Relaxed point defects in Bi3IrSi4Te12 (R3)

Each is one defect in a periodic cell, named by the atoms that it adds and removes. Nearby atoms may have rearranged, and its site needn't be the most stable one. Unless it was free, the lattice is the bulk crystal's, which may come from another functional.

One Bi vacancy (Bi8Ir3Si12Te36), relaxed in r2SCAN+rVV10:
59
Lattice="10.6945 6.1745 0 0 -12.349 0 0 -20.5816 -14.4098" pbc="T T T"
Si 3.569 -26.764 -13.229
Si 0.016 -20.584 -13.216
Si 7.143 -20.606 -13.219
Te 2.402 -24.714 -12.364
Te 5.944 -22.638 -12.355
Te 2.387 -20.585 -12.378
Te 5.988 -18.538 -12.368
Te 2.365 -16.451 -12.376
Te 9.516 -16.455 -12.37
Te 5.935 -14.445 -12.379
Te 9.537 -12.355 -12.37
Te 9.498 -20.584 -12.343
Te 1.205 -22.392 -9.102
Te 0.975 -18.785 -8.958
Te 4.495 -16.161 -9.01
Te 8.528 -14.461 -9.04
Te 4.531 -12.538 -8.972
Te 5.168 -20.518 -8.918
Te 1.337 -14.358 -8.856
Te 8.271 -9.876 -8.912
Si 6.953 -16.371 -8.35
Si 3.621 -10.194 -8.384
Te 8.549 -18.499 -8.339
Si 0.044 -16.452 -8.309
Ir 10.642 -14.589 -7.326
Bi 3.505 -18.52 -7.151
Ir 3.459 -14.333 -7.212
Bi 7.111 -12.275 -7.247
Ir 7.273 -8.078 -7.109
Si 6.976 -16.346 -6.081
Si 3.584 -10.315 -6.115
Te 9.615 -4.317 -6.106
Si 10.648 -10.369 -6.041
Te 9.682 -12.725 -5.499
Te 2.438 -12.488 -5.547
Te 6.068 -9.941 -5.458
Te 1.995 -8.387 -5.51
Te 2.433 -16.145 -5.442
Te 5.562 -14.329 -5.412
Te 6.123 -6.315 -5.379
Te 9.305 -8.355 -5.324
Te 4.73 -8.212 -2.059
Te 1.23 -6.157 -2.051
Te 8.366 -6.154 -2.05
Te 8.283 -2.064 -2.051
Te 1.167 -14.39 -2.042
Te 4.788 -12.33 -2.046
Te 8.333 -10.357 -2.046
Te 1.184 -10.324 -2.037
Te 4.764 -4.155 -2.035
Si 0.009 -12.356 -1.135
Si 3.573 -6.179 -1.147
Si 7.133 -0.018 -1.141
Bi 7.144 -8.255 -0.037
Bi 0.01 -8.23 -0.018
Bi 0.008 -4.123 0.001
Bi 7.136 -4.132 0
Bi 3.57 -2.06 -0.016
Bi 3.564 2.055 -0.002
